Relaxed crystal structures

W3MoS8 (P-6m2), relaxed in rev-vdW-DF2:
{"group": "P-6m2", "cell": {"a": 3.17, "c": 24.823}, "sites": [["W", "1a", 0, 0, 0], ["W", "2h", "1/3", "2/3", 0.2504], ["Mo", "1b", 0, 0, 0.5], ["S", "2g", 0, 0, 0.1869], ["S", "2g", 0, 0, 0.3139], ["S", "2h", "1/3", "2/3", 0.0635], ["S", "2h", "1/3", "2/3", 0.4368]]}

CuBSeS (Cc), relaxed in rev-vdW-DF2:
{"group": "Cc", "cell": {"a": 7.304, "b": 7.304, "c": 5.851, "beta": 127.15}, "sites": [["Cu", "4a", 0, 0.1377, 0], ["B", "4a", 0.0236, 0.3855, 0.5015], ["Se", "4a", 0.1655, 0.1477, 0.7501], ["S", "4a", 0.1165, 0.4025, 0.2521]]}

CuBSeS (Cc), relaxed in r2SCAN+rVV10:
{"group": "Cc", "cell": {"a": 7.25, "b": 7.25, "c": 5.827, "beta": 127.1}, "sites": [["Cu", "4a", 0, 0.1371, 0], ["B", "4a", 0.0229, 0.3851, 0.5012], ["Se", "4a", 0.1646, 0.1474, 0.7501], ["S", "4a", 0.1165, 0.4016, 0.2517]]}

AgCuAl2S4 (I-42m), relaxed in rev-vdW-DF2:
{"group": "I-42m", "cell": {"a": 5.321, "c": 11.198}, "sites": [["Ag", "2a", 0, 0, 0], ["Cu", "2b", 0, 0, 0.5], ["Al", "4d", 0, 0.5, 0.25], ["S", "8i", 0.2335, 0.2335, 0.3659]]}

AgCuAl2S4 (I-4), relaxed in rev-vdW-DF2:
{"group": "I-4", "cell": {"a": 5.49, "c": 10.535}, "sites": [["Ag", "2a", 0, 0, 0], ["Cu", "2c", 0, 0.5, 0.25], ["Al", "2b", 0, 0, 0.5], ["Al", "2d", 0, 0.5, 0.75], ["S", "8g", 0.2739, 0.2652, 0.1324]]}

Ba5OS4 (I4), relaxed in rev-vdW-DF2:
{"group": "I4", "cell": {"a": 9.784, "c": 6.33}, "sites": [["Ba", "2a", 0, 0, 0], ["Ba", "8c", 0.0904, 0.2794, 0.4556], ["O", "2a", 0, 0, 0.4021], ["S", "8c", 0.0945, 0.3005, 0.9514]]}

Ba5OS4 (R-3m), relaxed in rev-vdW-DF2:
{"group": "R-3m", "cell": {"a": 4.376, "c": 53.933}, "sites": [["Ba", "6c", 0, 0, 0.0965], ["Ba", "6c", 0, 0, 0.3067], ["Ba", "3b", 0, 0, 0.5], ["O", "3a", 0, 0, 0], ["S", "6c", 0, 0, 0.2017], ["S", "6c", 0, 0, 0.3949]]}

BaS2 (C2/c), relaxed in rev-vdW-DF2:
{"group": "C2/c", "cell": {"a": 9.275, "b": 4.727, "c": 9.011, "beta": 118.23}, "sites": [["Ba", "4e", 0, 0.1418, 0.25], ["S", "8f", 0.1604, 0.3553, 0.023]]}
